Relaxed point defects in Li2CuCo2O6 (C2/m)

Each is one defect in a periodic cell, named by the atoms that it adds and removes. Nearby atoms may have rearranged, and its site needn't be the most stable one. Unless it was free, the lattice is the bulk crystal's, which may come from another functional.

One O vacancy (Co16Cu8Li16O47, net moment 2 μB), relaxed in r2SCAN+U:
87
Lattice="9.7713 0 -0.0081 -4.8856 8.5117 0.0041 -13.0422 17.0234 9.5198" pbc="T T T"
Li 4.897 1.417 0
Li -0.019 1.453 0.013
Li -0.006 7.153 0.013
O 0.799 2.803 1.347
O 5.659 2.79 1.341
O -1.622 4.252 1.33
O 3.266 4.294 1.324
O 5.671 5.805 1.329
O 0.827 8.527 1.347
O -1.637 10.031 1.346
O 0.801 5.818 1.361
O -1.684 7.054 1.357
O -4.1 8.51 1.359
O 3.264 10.07 1.354
Cu 6.508 4.268 2.337
Co -0.833 11.38 2.34
Cu 1.611 4.3 2.356
Co -0.851 5.693 2.368
Co 4.096 5.65 2.388
Co -3.283 7.135 2.368
Co 1.588 7.186 2.424
Cu -0.838 8.518 2.38
Cu 4.058 8.508 2.353
Co -3.281 9.96 2.374
Co 1.624 9.958 2.357
Co -5.698 11.388 2.379
O -0.053 12.781 3.349
O -2.41 14.325 3.337
O -4.894 7.017 3.36
O -2.509 8.524 3.382
O 2.457 8.529 3.352
O -0.023 10.047 3.367
O -4.856 10.18 3.437
O -7.336 11.312 3.385
O -2.414 11.316 3.352
O -4.923 12.802 3.376
O -7.378 14.285 3.364
O -0.142 7.022 3.45
Li -6.446 9.95 4.711
Li -1.644 9.954 4.734
Li 0.857 11.329 4.742
Li -4.084 11.437 4.744
Li -4.153 14.24 4.735
Li -1.625 15.637 4.736
Li -6.515 15.651 4.742
Li -8.938 14.196 4.752
O -5.719 11.282 6.124
O -0.831 11.27 6.115
O -8.116 12.75 6.105
O -3.234 12.748 6.117
O -5.691 14.273 6.138
O -0.803 14.275 6.101
O -8.153 15.535 6.123
O -3.28 15.532 6.117
O -10.553 17.005 6.104
O -5.673 16.999 6.133
O -8.129 18.53 6.125
O -3.252 18.526 6.111
Cu -9.769 12.762 7.117
Co -7.327 14.172 7.128
Co -2.438 14.173 7.117
Co -9.762 15.619 7.117
Co -4.881 15.614 7.144
Cu -12.21 17.022 7.114
Cu -7.321 17.018 7.14
Co -9.767 18.429 7.124
Co -4.882 18.427 7.131
Co -12.214 19.869 7.122
Co -7.324 19.871 7.131
Cu -9.763 21.274 7.142
O -11.362 15.534 8.119
O -8.979 17.002 8.138
O -11.405 18.524 8.129
O -6.513 18.532 8.143
O -13.816 19.792 8.13
O -8.934 19.783 8.137
O -11.43 21.246 8.14
O -6.53 21.262 8.134
O -13.847 22.787 8.134
O -6.489 15.521 8.159
O -4.082 16.999 8.154
O -8.951 22.792 8.153
Li -7.888 24.197 9.418
Li -10.605 19.823 9.509
Li -5.694 19.889 9.511
Li -10.818 22.503 9.46
Li -15.415 22.66 9.506
